Relaxed point defects in LiZn6Al17Te32 (P1)

Each is one defect in a periodic cell, named by the atoms that it adds and removes. Nearby atoms may have rearranged, and its site needn't be the most stable one. Unless it was free, the lattice is the bulk crystal's, which may come from another functional.

Li in place of one Te atom (Al17Li2Te31Zn6, charge -3), loosely relaxed in r2SCAN:
56
Lattice="0.0006 -0.0022 11.9072 12.1309 -0.0032 0.0006 -0.0032 12.1351 -0.0023" pbc="T T T"
Al 9.015 3.037 0.038
Al 3.001 2.906 0.055
Li 11.74 11.805 0.14
Al 6.14 6.601 0.67
Te 8.553 8.059 1.449
Te 1.431 1.382 1.52
Te 4.602 10.396 1.458
Te 7.619 1.389 1.594
Te 4.398 4.496 1.603
Te 10.571 4.525 1.584
Te 1.241 7.723 1.575
Al 11.194 9.536 2.468
Al 6.238 8.58 2.632
Al 0.008 2.987 3.032
Al 6.045 2.996 2.966
Li 3.01 11.936 3.044
Te 7.628 4.628 4.311
Te 7.563 10.489 4.325
Te 10.576 1.345 4.375
Te 4.504 7.457 4.401
Te 4.557 1.453 4.516
Te 1.518 4.613 4.457
Te 10.61 7.479 4.52
Te 1.379 10.439 4.528
Zn 9.091 2.983 5.881
Al 6.027 6.007 5.941
Al 6.126 11.959 5.935
Zn 2.934 3.011 6.028
Zn 3.047 9.036 6.007
Zn 9.063 8.99 5.968
Al 0.007 12.053 5.999
Al 12.029 6.015 6.075
Te 7.451 1.553 7.43
Te 4.635 4.406 7.542
Te 1.417 1.499 7.593
Te 10.571 4.368 7.593
Te 1.525 7.481 7.587
Te 7.449 7.516 7.561
Te 4.632 10.525 7.555
Te 10.58 10.595 7.557
Al 9.006 0.065 8.942
Al 3.077 5.943 9.021
Al 9.029 5.994 9.037
Al 3.027 12.048 8.976
Te 10.734 7.578 10.149
Te 1.451 10.533 10.346
Te 7.557 10.529 10.29
Te 4.597 1.541 10.362
Te 10.529 1.611 10.391
Te 1.468 4.391 10.413
Te 4.58 7.571 10.447
Te 7.382 4.705 10.7
Al 9.867 9.794 11.726
Zn 6.093 12.04 11.847
Zn 12.084 6.098 11.867
Al 2.865 8.991 11.875

Li in place of one Te atom (Al17Li2Te31Zn6, charge +2, atomic moments summing to 0.3 μB), loosely relaxed in r2SCAN:
56
Lattice="0.0006 -0.0022 11.9072 12.1309 -0.0032 0.0006 -0.0032 12.1351 -0.0023" pbc="T T T"
Zn 12.013 6.137 0.054
Al 9.178 9.209 0.066
Te 1.333 1.526 1.294
Te 4.488 4.653 1.491
Te 4.542 10.556 1.466
Te 10.55 10.775 1.55
Te 7.625 1.458 1.558
Te 10.453 4.618 1.557
Te 1.553 7.532 1.568
Te 7.655 7.529 1.578
Al 12.015 9.139 2.827
Li 2.931 0.082 2.852
Al 6.082 3.074 2.892
Al 12.121 3.078 2.867
Al 6.068 9.077 3.024
Te 1.684 4.545 4.293
Te 7.65 4.637 4.345
Te 7.676 10.711 4.319
Te 4.577 1.522 4.434
Te 10.635 1.459 4.358
Te 4.467 7.487 4.376
Te 10.596 7.477 4.362
Te 1.466 10.582 4.441
Al 0.562 6.508 5.468
Zn 8.669 2.574 5.577
Al 6.03 6.034 5.939
Zn 9.138 9.14 5.925
Al 6.05 12.012 5.939
Zn 3.046 3.027 5.999
Zn 3.083 9.099 5.986
Al 12.064 12.092 5.965
Te 7.493 7.641 7.369
Te 1.512 1.454 7.468
Te 7.391 1.504 7.535
Te 4.612 4.484 7.53
Te 4.615 10.534 7.549
Te 10.647 10.571 7.543
Te 1.41 7.687 7.574
Li 11.964 3.066 8.878
Al 3.055 6.082 8.887
Al 9.038 12.124 8.956
Al 3.009 12.006 9.053
Al 8.252 6.852 9.762
Te 4.586 1.599 10.309
Te 7.481 4.368 10.299
Te 4.62 7.672 10.308
Te 10.65 7.719 10.334
Te 1.485 4.612 10.395
Te 7.509 10.494 10.356
Te 1.401 10.556 10.424
Te 10.579 1.422 10.464
Al 6.143 6.085 11.818
Al 2.936 9.09 11.838
Zn 6.073 0.017 11.853
Al 3.01 2.998 11.897
Al 9.091 2.982 11.887

Li in place of one Te atom (Al17Li2Te31Zn6, charge -2, atomic moments summing to 0.3 μB), relaxed in r2SCAN:
56
Lattice="0.0006 -0.0022 11.9072 12.1309 -0.0032 0.0006 -0.0032 12.1351 -0.0023" pbc="T T T"
Al 6.085 5.984 0.029
Zn 11.964 6.25 0.045
Te 1.307 1.583 1.401
Te 7.625 7.562 1.535
Te 4.548 10.582 1.452
Te 10.548 10.784 1.495
Te 7.61 1.457 1.59
Te 4.355 4.625 1.588
Te 10.485 4.607 1.574
Te 1.591 7.572 1.602
Al 12.032 9.194 2.838
Li 2.938 0.09 2.864
Al 6.033 3.053 2.928
Al 12.087 3.112 3.042
Al 6.069 9.078 3.013
Te 7.594 4.577 4.311
Te 10.615 7.609 4.318
Te 4.5 7.531 4.431
Te 7.625 10.71 4.361
Te 4.504 1.546 4.485
Te 10.515 1.575 4.519
Te 1.449 4.735 4.494
Te 1.459 10.648 4.47
Al 6.138 6.054 5.902
Zn 9.06 9.042 5.911
Al 12.003 0.015 5.98
Zn 2.914 3.146 5.994
Zn 3.013 9.067 6.017
Al 6.047 12.075 5.971
Al 11.899 6.121 6.132
Zn 9.169 3.261 6.287
Te 1.44 1.511 7.53
Te 7.415 1.538 7.49
Te 4.611 4.531 7.491
Al 9.909 5.261 7.513
Te 7.918 7.195 7.454
Te 4.583 10.564 7.535
Te 10.596 10.577 7.538
Te 1.424 7.706 7.574
Li 11.581 3.297 8.722
Al 9.007 0.046 8.945
Al 3.024 6.106 8.875
Al 2.993 12.05 9.071
Te 4.574 1.645 10.32
Te 10.545 7.585 10.304
Te 7.53 10.514 10.348
Te 1.452 4.622 10.383
Te 7.513 4.567 10.366
Te 4.643 7.622 10.353
Te 10.512 1.517 10.468
Te 1.412 10.617 10.482
Zn 6.114 0.048 11.83
Al 2.945 9.084 11.832
Al 2.94 3.016 11.897
Al 8.973 3.091 11.884
Al 9.262 9.138 11.878

Zn in place of one Te atom (Al17LiTe31Zn7, charge +2), relaxed in r2SCAN:
56
Lattice="0.0006 -0.0022 11.9072 12.1309 -0.0032 0.0006 -0.0032 12.1351 -0.0023" pbc="T T T"
Al 6.135 6.048 0.003
Zn 12.088 6.01 0.006
Al 3.005 8.999 0.008
Al 9.207 9.145 0
Al 9.158 2.896 0.092
Zn 11.38 11.035 0.344
Te 1.411 1.527 1.429
Te 4.556 10.545 1.497
Te 7.607 1.422 1.63
Te 4.502 4.615 1.558
Te 10.514 4.57 1.597
Te 1.513 7.524 1.592
Te 7.701 7.56 1.594
Al 11.988 9.252 2.691
Li 3.036 0.094 2.954
Al 0.014 3.053 3.016
Al 6.108 3.065 3.031
Al 6.069 9.079 3.087
Te 10.542 7.632 4.272
Te 10.54 1.427 4.354
Te 1.582 4.664 4.389
Te 7.665 4.669 4.395
Te 4.471 7.484 4.408
Te 1.422 10.634 4.393
Te 7.633 10.722 4.41
Te 4.562 1.572 4.577
Zn 9.1 3.019 5.947
Al 12.112 6.156 5.868
Al 12.051 0.015 5.978
Al 6.047 6.041 5.976
Zn 3.016 9.063 5.974
Zn 9.087 9.095 5.954
Zn 2.9 3.083 6.084
Al 6.084 12.11 6.058
Te 10.683 4.566 7.459
Te 1.421 7.639 7.53
Te 7.479 7.639 7.524
Te 10.671 10.534 7.531
Te 1.342 1.539 7.591
Te 7.552 1.561 7.583
Te 4.611 4.484 7.561
Te 4.531 10.59 7.577
Al 2.999 6.03 8.922
Al 9.102 6.099 8.899
Al 2.904 12.117 9.045
Al 9.114 12.092 8.971
Te 4.575 1.588 10.336
Te 1.438 4.469 10.342
Te 4.652 7.616 10.332
Te 10.708 7.665 10.328
Te 7.609 4.431 10.38
Te 7.541 10.509 10.404
Te 1.407 10.452 10.487
Te 10.702 1.162 10.701
Zn 6.059 0.035 11.889
Al 2.994 3.021 11.895

Zn in place of one Te atom (Al17LiTe31Zn7, charge +4), loosely relaxed in r2SCAN:
56
Lattice="0.0006 -0.0022 11.9072 12.1309 -0.0032 0.0006 -0.0032 12.1351 -0.0023" pbc="T T T"
Al 3.004 3.155 0.04
Al 6.103 6.131 0.044
Al 2.82 9.117 0.029
Zn 12.122 6.037 0.052
Zn 3.095 11.582 0.169
Te 11.116 10.691 1.027
Te 1.526 1.538 1.42
Te 7.744 1.483 1.613
Te 4.536 4.648 1.599
Te 10.575 4.573 1.623
Te 1.614 7.45 1.646
Te 7.781 7.576 1.552
Al 12.083 9.07 2.908
Al 6.161 3.079 3.009
Li 3.122 12.089 2.972
Al 0.011 3.031 3.068
Al 6.455 8.734 3.474
Te 10.554 1.39 4.361
Te 7.707 4.667 4.406
Te 4.481 7.403 4.42
Te 10.522 7.548 4.399
Te 7.692 10.781 4.351
Te 4.578 1.578 4.513
Te 1.564 4.672 4.471
Te 1.501 10.575 4.462
Al 6.084 0.006 6.019
Zn 9.103 2.987 5.957
Al 6.073 5.957 6.036
Al 12.032 6.092 5.997
Zn 3.092 9.062 5.988
Zn 9.071 9.091 5.995
Al 12.075 12.122 5.961
Zn 2.935 3.075 6.084
Te 7.463 7.611 7.543
Te 4.652 10.514 7.533
Te 10.62 10.575 7.512
Te 1.365 1.523 7.564
Te 7.468 1.603 7.555
Te 4.585 4.477 7.636
Te 10.668 4.469 7.555
Te 1.503 7.679 7.604
Al 2.815 11.891 8.798
Al 9.139 0.101 8.935
Al 9.041 6.022 8.915
Al 3.09 6.112 9.057
Te 1.16 10.111 10.069
Te 10.701 1.616 10.329
Te 1.473 4.511 10.346
Te 10.649 7.556 10.313
Te 7.567 10.532 10.28
Te 7.476 4.465 10.42
Te 4.661 7.79 10.447
Te 4.331 1.282 10.507
Zn 6.57 0.38 11.552
Al 9.241 9.195 11.838
Al 9.212 3.018 11.902

Zn in place of one Te atom (Al17LiTe31Zn7, charge -2), relaxed in r2SCAN:
56
Lattice="0.0006 -0.0022 11.9072 12.1309 -0.0032 0.0006 -0.0032 12.1351 -0.0023" pbc="T T T"
Zn 12.077 6.12 0.006
Al 9.144 9.175 0.044
Al 5.997 6.072 0.083
Te 1.343 1.511 1.26
Te 7.639 1.521 1.537
Te 4.575 10.574 1.458
Te 4.381 4.588 1.589
Te 10.541 4.595 1.565
Te 1.578 7.55 1.574
Te 7.627 7.536 1.581
Te 10.55 10.661 1.566
Li 2.919 0.07 2.85
Al 0.072 3.038 2.949
Al 6.106 3.094 2.98
Al 11.978 9.033 2.954
Al 6.084 9.088 3.056
Te 10.631 1.372 4.265
Te 1.638 4.66 4.312
Te 4.558 1.502 4.439
Te 7.676 4.582 4.404
Te 4.526 7.491 4.418
Te 7.681 10.692 4.36
Te 10.627 7.424 4.505
Te 1.487 10.55 4.453
Al 12.096 0.007 5.932
Zn 2.968 3.083 5.941
Al 6.152 6.049 5.953
Zn 3.048 9.026 6.025
Zn 9.123 9.04 5.966
Al 6.073 12.033 5.961
Zn 9.381 2.944 6.109
Al 12.099 5.787 6.171
Te 7.441 1.526 7.405
Zn 10.444 4.533 7.446
Te 1.445 1.548 7.497
Te 4.622 4.518 7.495
Te 1.469 7.621 7.528
Te 7.532 7.607 7.549
Te 4.598 10.545 7.521
Te 10.64 10.629 7.525
Al 9.074 0.143 8.914
Al 9.256 5.983 8.936
Al 3.042 6.087 8.897
Al 2.999 12.085 8.963
Te 10.589 1.833 10.154
Te 4.605 1.648 10.273
Te 1.438 4.547 10.292
Te 7.445 4.599 10.426
Te 4.625 7.672 10.367
Te 10.653 7.743 10.38
Te 7.58 10.61 10.351
Te 1.436 10.651 10.425
Zn 6.092 0.085 11.835
Al 2.959 3.019 11.833
Al 9.092 3.07 11.838
Al 2.918 9.125 11.834

Zn in place of one Te atom (Al17LiTe31Zn7, charge +1, atomic moments summing to 0.4 μB), loosely relaxed in r2SCAN:
56
Lattice="0.0006 -0.0022 11.9072 12.1309 -0.0032 0.0006 -0.0032 12.1351 -0.0023" pbc="T T T"
Zn 12.076 6.066 0.021
Al 9.169 2.875 0.091
Zn 11.214 10.834 0.547
Te 1.453 1.549 1.435
Te 7.71 7.589 1.538
Te 4.546 10.539 1.488
Te 7.594 1.406 1.621
Te 4.522 4.631 1.555
Te 10.518 4.565 1.594
Te 1.528 7.531 1.611
Al 12.068 9.414 2.658
Li 3.058 0.103 2.965
Al 0.029 3.051 3.008
Al 6.11 3.061 3.019
Al 6.073 9.064 3.056
Te 10.611 7.706 4.24
Te 10.569 1.402 4.343
Te 1.585 4.662 4.394
Te 7.673 4.669 4.374
Te 4.476 7.493 4.415
Te 7.617 10.711 4.41
Te 1.503 10.665 4.477
Te 4.572 1.586 4.592
Al 12.11 6.186 5.843
Zn 9.113 3.003 5.91
Zn 9.109 9.088 5.935
Al 12.074 0.018 6.009
Al 6.05 6.033 5.96
Zn 3.034 9.067 6.008
Zn 2.88 3.074 6.1
Al 6.085 12.106 6.069
Te 10.694 4.554 7.411
Te 1.419 7.64 7.538
Te 7.498 7.612 7.499
Te 10.657 10.546 7.541
Te 1.333 1.551 7.638
Te 7.57 1.57 7.565
Te 4.61 4.483 7.554
Te 4.535 10.598 7.595
Al 2.995 6.027 8.921
Al 9.112 6.058 8.877
Al 9.088 12.088 9.006
Al 2.881 12.09 9.075
Te 4.556 1.588 10.339
Te 4.65 7.602 10.325
Te 10.666 7.63 10.292
Te 7.421 10.493 10.284
Te 7.609 4.406 10.376
Te 1.434 4.494 10.366
Te 1.372 10.456 10.518
Te 10.682 1.084 10.781
Al 9.179 9.241 11.815
Zn 6.061 0.01 11.856
Al 3.005 3.046 11.905
Al 6.158 6.053 11.905
Al 2.987 8.987 11.901

Zn in place of one Te atom (Al17LiTe31Zn7, charge +3, atomic moments summing to 0.4 μB), relaxed in r2SCAN:
56
Lattice="0.0006 -0.0022 11.9072 12.1309 -0.0032 0.0006 -0.0032 12.1351 -0.0023" pbc="T T T"
Al 2.989 3.144 0.043
Zn 0.002 6.067 0.028
Al 6.04 6.108 0.009
Al 9.24 9.205 0.019
Zn 2.767 11.729 0.006
Te 1.429 1.545 1.382
Te 7.703 7.532 1.515
Te 10.67 10.731 1.482
Te 7.778 1.527 1.625
Te 4.51 4.637 1.603
Te 10.58 4.609 1.617
Te 1.61 7.526 1.611
Al 12.01 9.069 2.916
Li 3.059 12.08 2.899
Al 6.167 3.084 2.997
Al 12.088 3.026 3.085
Al 6.511 8.7 3.499
Te 10.535 1.413 4.433
Te 4.624 1.502 4.449
Te 1.598 4.615 4.396
Te 7.714 4.645 4.423
Te 4.519 7.403 4.448
Te 10.567 7.468 4.43
Te 7.79 10.735 4.364
Te 1.493 10.554 4.456
Al 12.119 0.004 5.973
Zn 3.023 3.042 5.992
Zn 9.109 3.016 6.035
Al 12.11 6.005 5.983
Zn 3.039 9.018 6.007
Zn 9.191 9.048 6.03
Al 6.138 12.074 5.979
Al 6.11 5.957 6.051
Te 1.442 1.568 7.52
Te 1.452 7.577 7.535
Te 4.677 10.486 7.492
Te 7.477 1.539 7.553
Te 4.632 4.427 7.605
Te 10.706 4.455 7.593
Te 7.516 7.61 7.553
Te 10.707 10.59 7.566
Al 2.925 11.95 8.73
Al 3.052 6.047 8.942
Al 9.126 6.068 8.944
Al 9.158 0.086 8.98
Te 1.211 10.503 10.155
Te 1.467 4.497 10.34
Te 7.572 10.51 10.307
Te 10.684 1.598 10.385
Te 7.505 4.506 10.398
Te 10.688 7.646 10.351
Te 4.609 7.746 10.365
Te 4.377 1.294 10.555
Zn 6.624 0.377 11.58
Al 2.727 9.066 11.754
Al 9.216 3.056 11.885

Zn in place of one Te atom (Al17LiTe31Zn7, charge -1, atomic moments summing to 0.5 μB), relaxed in r2SCAN:
56
Lattice="0.0006 -0.0022 11.9072 12.1309 -0.0032 0.0006 -0.0032 12.1351 -0.0023" pbc="T T T"
Al 9.165 9.158 0.029
Al 5.99 6.094 0.082
Te 1.321 1.489 1.27
Te 7.693 1.491 1.549
Te 4.574 10.582 1.459
Te 10.576 10.661 1.549
Te 4.422 4.573 1.593
Te 10.538 4.607 1.569
Te 1.575 7.536 1.562
Te 7.632 7.541 1.576
Li 2.929 0.08 2.858
Al 0.075 3.053 2.935
Al 11.998 9.033 2.949
Al 6.155 3.074 2.966
Al 6.084 9.099 3.052
Te 1.691 4.65 4.272
Te 4.596 1.515 4.438
Te 10.621 1.475 4.371
Te 7.693 4.642 4.399
Te 4.507 7.511 4.409
Te 7.708 10.682 4.365
Te 10.634 7.428 4.5
Te 1.477 10.572 4.458
Zn 2.98 3.066 5.943
Al 6.094 12.036 5.95
Al 12.102 0.009 5.97
Zn 9.162 3.002 6.044
Al 6.105 6.075 5.961
Zn 3.032 9.04 6.033
Zn 9.138 9.04 5.986
Al 0.031 5.769 6.063
Zn 10.478 4.602 7.435
Te 1.468 1.543 7.507
Te 7.432 1.535 7.465
Te 4.624 4.503 7.497
Te 1.445 7.583 7.515
Te 4.61 10.555 7.52
Te 10.657 10.617 7.547
Te 7.496 7.626 7.554
Al 9.121 0.146 8.933
Al 9.083 5.92 8.935
Al 3.041 6.073 8.901
Al 3.003 12.069 8.985
Te 10.614 1.916 10.086
Te 4.602 1.625 10.302
Te 1.454 4.536 10.315
Te 10.599 7.654 10.327
Te 4.619 7.673 10.36
Te 1.422 10.616 10.408
Te 7.614 10.626 10.356
Te 7.378 4.526 10.456
Al 9.116 3.063 11.845
Al 2.916 9.125 11.838
Zn 6.112 0.075 11.853
Al 2.962 2.997 11.862
Zn 12.076 6.112 11.898

Al in place of one Te atom (Al18LiTe31Zn6, charge +1), relaxed in r2SCAN:
56
Lattice="0.0006 -0.0022 11.9072 12.1309 -0.0032 0.0006 -0.0032 12.1351 -0.0023" pbc="T T T"
Al 3.018 3.077 0.002
Al 6.183 6.072 0.006
Zn 12.066 6.074 0.018
Al 2.98 8.957 0.032
Al 9.155 2.881 0.128
Al 11.246 10.795 0.497
Te 1.485 1.567 1.438
Te 7.746 7.641 1.49
Te 4.541 10.54 1.486
Te 7.579 1.388 1.626
Te 4.538 4.643 1.558
Te 10.522 4.565 1.609
Te 1.505 7.532 1.636
Al 0.022 9.536 2.693
Li 3.083 0.12 2.972
Al 0.038 3.047 3.013
Al 6.109 3.061 3.026
Al 6.087 9.057 3.042
Te 10.652 7.772 4.233
Te 10.579 1.37 4.314
Te 1.589 4.662 4.398
Te 7.681 4.673 4.357
Te 4.479 7.494 4.406
Te 7.595 10.7 4.445
Te 1.562 10.705 4.537
Te 4.576 1.594 4.616
Al 12.101 6.195 5.826
Zn 9.108 2.972 5.869
Al 6.047 6.026 5.947
Zn 9.11 9.071 5.95
Al 12.07 0.025 6.026
Zn 3.046 9.056 6.02
Zn 2.872 3.08 6.119
Al 6.068 12.103 6.104
Te 10.69 4.521 7.359
Te 1.42 7.628 7.532
Te 7.493 7.582 7.5
Te 7.578 1.581 7.569
Te 4.61 4.488 7.561
Te 10.653 10.548 7.553
Te 4.487 10.612 7.624
Te 1.297 1.58 7.664
Al 9.1 5.989 8.842
Al 2.997 6.035 8.925
Al 9.076 12.083 9.012
Al 2.827 12.11 9.092
Te 10.635 7.55 10.237
Te 7.38 10.497 10.217
Te 4.528 1.576 10.344
Te 4.648 7.61 10.333
Te 7.594 4.374 10.386
Te 1.436 4.504 10.373
Te 1.313 10.393 10.529
Te 10.688 1.064 10.828
Al 9.213 9.293 11.696
Zn 6.061 12.128 11.831

Al in place of one Te atom (Al18LiTe31Zn6, charge +3), loosely relaxed in r2SCAN:
56
Lattice="0.0006 -0.0022 11.9072 12.1309 -0.0032 0.0006 -0.0032 12.1351 -0.0023" pbc="T T T"
Zn 6.022 0.074 0.042
Al 3.005 8.969 0.016
Al 9.154 2.924 0.101
Zn 12.108 6.044 0.071
Al 12.028 11.577 0.594
Te 4.559 10.518 1.493
Te 7.64 1.408 1.632
Te 1.46 1.515 1.556
Te 4.416 4.534 1.579
Te 10.5 4.589 1.616
Te 7.568 7.395 1.599
Te 1.492 7.597 1.616
Al 12.118 9.575 2.608
Li 3.135 0.04 3.045
Al 6.127 3.047 3.027
Al 12.053 3.065 3.093
Al 6.03 9.048 3.104
Te 10.609 7.793 4.158
Te 10.528 1.383 4.399
Te 1.56 4.659 4.387
Te 7.668 4.658 4.403
Te 4.443 7.453 4.426
Te 7.613 10.702 4.39
Te 1.525 10.671 4.499
Te 4.608 1.584 4.608
Al 12.076 6.23 5.798
Zn 9.105 9.083 5.91
Al 12.093 0.014 6.022
Zn 9.059 2.989 5.978
Al 6.042 6.032 5.978
Zn 3.028 9.046 6.013
Zn 2.899 3.089 6.087
Al 6.1 12.084 6.066
Te 10.694 4.573 7.384
Te 1.394 7.635 7.54
Te 7.491 7.634 7.495
Te 10.709 10.486 7.529
Te 7.567 1.512 7.626
Te 1.352 1.576 7.623
Te 4.615 4.467 7.56
Te 4.562 10.549 7.584
Al 9.1 6.057 8.835
Al 2.968 5.998 8.888
Al 2.962 0.002 8.978
Al 9.182 12.04 8.965
Te 4.588 1.595 10.331
Te 4.617 7.57 10.317
Te 10.653 7.654 10.325
Te 7.421 10.592 10.33
Te 7.606 4.399 10.353
Te 1.403 4.482 10.366
Te 1.438 10.508 10.476
Te 10.738 1.206 10.702
Al 8.623 8.689 11.512
Al 2.972 2.996 11.838
Al 6.009 5.913 11.886

Al in place of one Te atom (Al18LiTe31Zn6, charge +5), loosely relaxed in r2SCAN:
56
Lattice="0.0006 -0.0022 11.9072 12.1309 -0.0032 0.0006 -0.0032 12.1351 -0.0023" pbc="T T T"
Zn 6.021 0.101 0.031
Al 5.983 6.016 0.02
Zn 11.99 5.974 0.019
Al 9.001 3.044 0.134
Al 2.993 9.071 0.066
Te 1.495 1.62 1.493
Te 1.513 7.483 1.527
Te 4.576 10.55 1.51
Te 7.645 1.393 1.639
Te 4.455 4.593 1.637
Te 10.445 4.605 1.646
Te 7.589 7.428 1.629
Al 6.125 3.028 3.037
Li 3.045 12.113 2.967
Al 11.987 3.079 3.115
Al 6.017 9.032 3.133
Al 0.322 8.684 3.451
Te 7.678 10.656 4.347
Te 10.508 1.331 4.372
Te 1.541 4.627 4.411
Te 7.653 4.638 4.424
Te 4.427 7.432 4.45
Te 4.545 1.531 4.537
Te 10.491 7.426 4.478
Te 1.543 10.622 4.585
Zn 9.069 2.966 5.947
Al 6.027 6.002 5.999
Zn 9.024 9.084 6.024
Al 6.106 12.056 5.964
Al 12.033 0.001 6.051
Zn 2.951 3.084 6.051
Al 12.096 5.981 6.051
Zn 3.098 8.992 6.121
Te 7.48 1.529 7.531
Te 1.396 1.548 7.574
Te 4.605 4.449 7.582
Te 10.644 4.402 7.559
Te 1.393 7.596 7.6
Te 7.446 7.596 7.557
Te 4.675 10.523 7.577
Te 10.685 10.476 7.567
Al 9.066 12.054 8.835
Al 3.102 0.034 8.858
Al 2.991 6.003 8.924
Al 9.072 6.031 8.877
Te 4.624 1.631 10.316
Te 10.529 1.663 10.29
Te 10.642 7.653 10.317
Te 1.461 10.573 10.324
Te 1.414 4.474 10.368
Te 7.481 4.46 10.373
Te 4.565 7.644 10.354
Te 7.451 10.632 10.35
Al 0.35 0.493 11.418
Al 8.615 8.703 11.514
Al 3.091 3.121 11.828

Al in place of one Te atom (Al18LiTe31Zn6, charge -1), relaxed in r2SCAN:
56
Lattice="0.0006 -0.0022 11.9072 12.1309 -0.0032 0.0006 -0.0032 12.1351 -0.0023" pbc="T T T"
Al 9.189 9.159 0.046
Al 5.972 6.112 0.131
Te 1.304 1.523 1.275
Te 7.736 1.531 1.484
Te 4.61 10.602 1.456
Te 4.415 4.567 1.634
Te 10.56 4.659 1.558
Te 1.617 7.518 1.587
Te 7.646 7.545 1.587
Te 10.564 10.547 1.684
Li 2.908 0.068 2.834
Al 0.055 3.069 2.961
Al 6.182 3.071 2.96
Al 12.014 8.912 3.045
Al 6.098 9.101 3.058
Te 10.607 1.414 4.285
Te 4.6 1.497 4.408
Te 7.716 4.617 4.384
Te 1.597 4.656 4.396
Te 4.534 7.502 4.418
Te 7.7 10.687 4.379
Te 1.496 10.529 4.461
Te 10.653 7.333 4.658
Al 12.12 0.026 5.911
Zn 3.028 3.072 5.929
Al 6.155 6.06 5.948
Zn 9.262 2.977 6.04
Zn 3.039 9.01 6.047
Zn 9.15 9.051 6
Al 6.058 12.003 5.96
Al 12.122 5.678 6.345
Te 7.394 1.544 7.399
Te 1.502 1.534 7.471
Te 4.661 4.511 7.493
Te 4.598 10.525 7.549
Te 10.688 10.66 7.529
Te 1.473 7.589 7.581
Te 7.512 7.638 7.56
Al 10.426 4.232 7.744
Al 9.133 0.224 8.827
Al 3.108 6.094 8.916
Al 9.14 6.024 8.967
Al 2.998 12.066 8.994
Te 10.619 2.17 9.868
Te 4.604 1.639 10.29
Te 1.524 4.563 10.327
Te 10.662 7.726 10.338
Te 7.376 4.616 10.446
Te 4.64 7.707 10.398
Te 7.72 10.713 10.362
Te 1.414 10.654 10.457
Zn 6.128 0.101 11.828
Al 9.119 3.18 11.807
Al 2.982 3 11.88
Zn 12.125 6.137 11.891
Al 2.919 9.152 11.869

Al in place of one Te atom (Al18LiTe31Zn6, charge -3), loosely relaxed in r2SCAN:
56
Lattice="0.0006 -0.0022 11.9072 12.1309 -0.0032 0.0006 -0.0032 12.1351 -0.0023" pbc="T T T"
Al 3.038 3.016 0.013
Al 6.078 6.03 0.012
Te 1.404 1.516 1.341
Te 4.566 10.587 1.436
Te 10.557 10.719 1.449
Te 10.57 4.602 1.542
Te 7.632 7.576 1.528
Te 7.64 1.561 1.55
Te 4.436 4.64 1.623
Te 1.531 7.57 1.571
Li 2.962 0.052 2.922
Al 11.895 9.073 2.923
Al 0.08 3.059 2.989
Al 6.127 3.128 3.02
Al 6.074 9.104 3.033
Te 7.657 10.74 4.329
Te 10.578 1.559 4.4
Te 7.672 4.69 4.379
Te 4.467 7.559 4.402
Te 4.565 1.562 4.483
Te 1.456 4.715 4.463
Te 10.587 7.47 4.478
Te 1.414 10.586 4.454
Al 12.046 0.058 5.936
Al 6.102 6.108 5.904
Zn 9.08 9.052 5.899
Zn 2.91 3.149 5.956
Al 6.127 12.125 5.992
Zn 2.935 9.032 6.077
Zn 9.641 3.551 6.346
Al 11.611 5.522 6.465
Te 7.57 1.649 7.375
Te 1.492 1.499 7.529
Te 4.627 4.534 7.476
Te 1.373 7.528 7.514
Te 7.58 7.544 7.504
Te 4.623 10.564 7.481
Te 10.625 10.622 7.504
Al 11.164 3.781 8.339
Al 9.567 5.781 8.377
Al 9.056 0.126 8.874
Al 3.012 6.085 8.863
Al 3.063 12.065 8.993
Te 10.625 7.686 10.247
Te 4.646 1.668 10.291
Te 7.589 4.638 10.318
Te 7.548 10.605 10.304
Te 10.623 1.58 10.389
Te 1.519 4.528 10.39
Te 4.612 7.635 10.357
Te 1.466 10.638 10.408
Zn 6.127 0.088 11.839
Al 9.08 3.117 11.837
Al 2.917 9.097 11.833
Al 9.185 9.154 11.844
Zn 12.043 6.174 11.855

Al in place of one Te atom (Al18LiTe31Zn6, charge +2, atomic moments summing to 0.4 μB), relaxed in r2SCAN:
56
Lattice="0.0006 -0.0022 11.9072 12.1309 -0.0032 0.0006 -0.0032 12.1351 -0.0023" pbc="T T T"
Al 2.972 8.992 0.009
Al 9.119 2.955 0.094
Al 9.389 9.038 0.345
Al 12.023 11.706 0.429
Te 1.51 1.528 1.534
Te 4.455 4.589 1.549
Te 4.547 10.524 1.488
Te 7.61 1.44 1.625
Te 10.528 4.576 1.589
Te 7.609 7.436 1.645
Te 1.406 7.616 1.58
Al 11.668 9.401 2.337
Al 6.104 3.073 3.031
Al 12.068 3.051 3.07
Al 6.032 9.024 3.087
Li 3.06 12.098 3.086
Te 10.502 7.636 4.211
Te 1.259 10.556 4.304
Te 10.5 1.409 4.385
Te 7.654 4.642 4.442
Te 1.543 4.666 4.378
Te 4.421 7.456 4.414
Te 7.623 10.683 4.371
Te 4.586 1.566 4.588
Al 12.041 6.183 5.835
Zn 2.9 9.065 5.899
Zn 9.088 9.052 5.925
Zn 9.059 2.991 6.015
Al 6.036 6.061 5.989
Al 6.106 12.068 6.044
Al 12.05 12.105 5.953
Zn 2.895 3.092 6.053
Te 1.344 1.536 7.547
Te 4.605 4.472 7.548
Te 10.654 4.582 7.465
Te 1.381 7.623 7.523
Te 7.463 7.661 7.541
Te 4.502 10.546 7.497
Te 10.686 10.489 7.526
Te 7.566 1.459 7.645
Al 2.979 0.016 8.941
Al 2.981 6.02 8.889
Al 9.096 6.133 8.926
Al 9.155 11.989 9.034
Te 4.638 1.542 10.324
Te 1.448 4.428 10.322
Te 4.607 7.625 10.312
Te 7.572 4.446 10.361
Te 10.705 7.649 10.385
Te 1.442 10.531 10.419
Te 10.74 1.332 10.615
Te 7.735 10.424 10.621
Al 3.046 3.002 11.825
Zn 0 6.003 11.894
Al 6.073 6.04 11.9
Zn 6.114 12.1 11.897
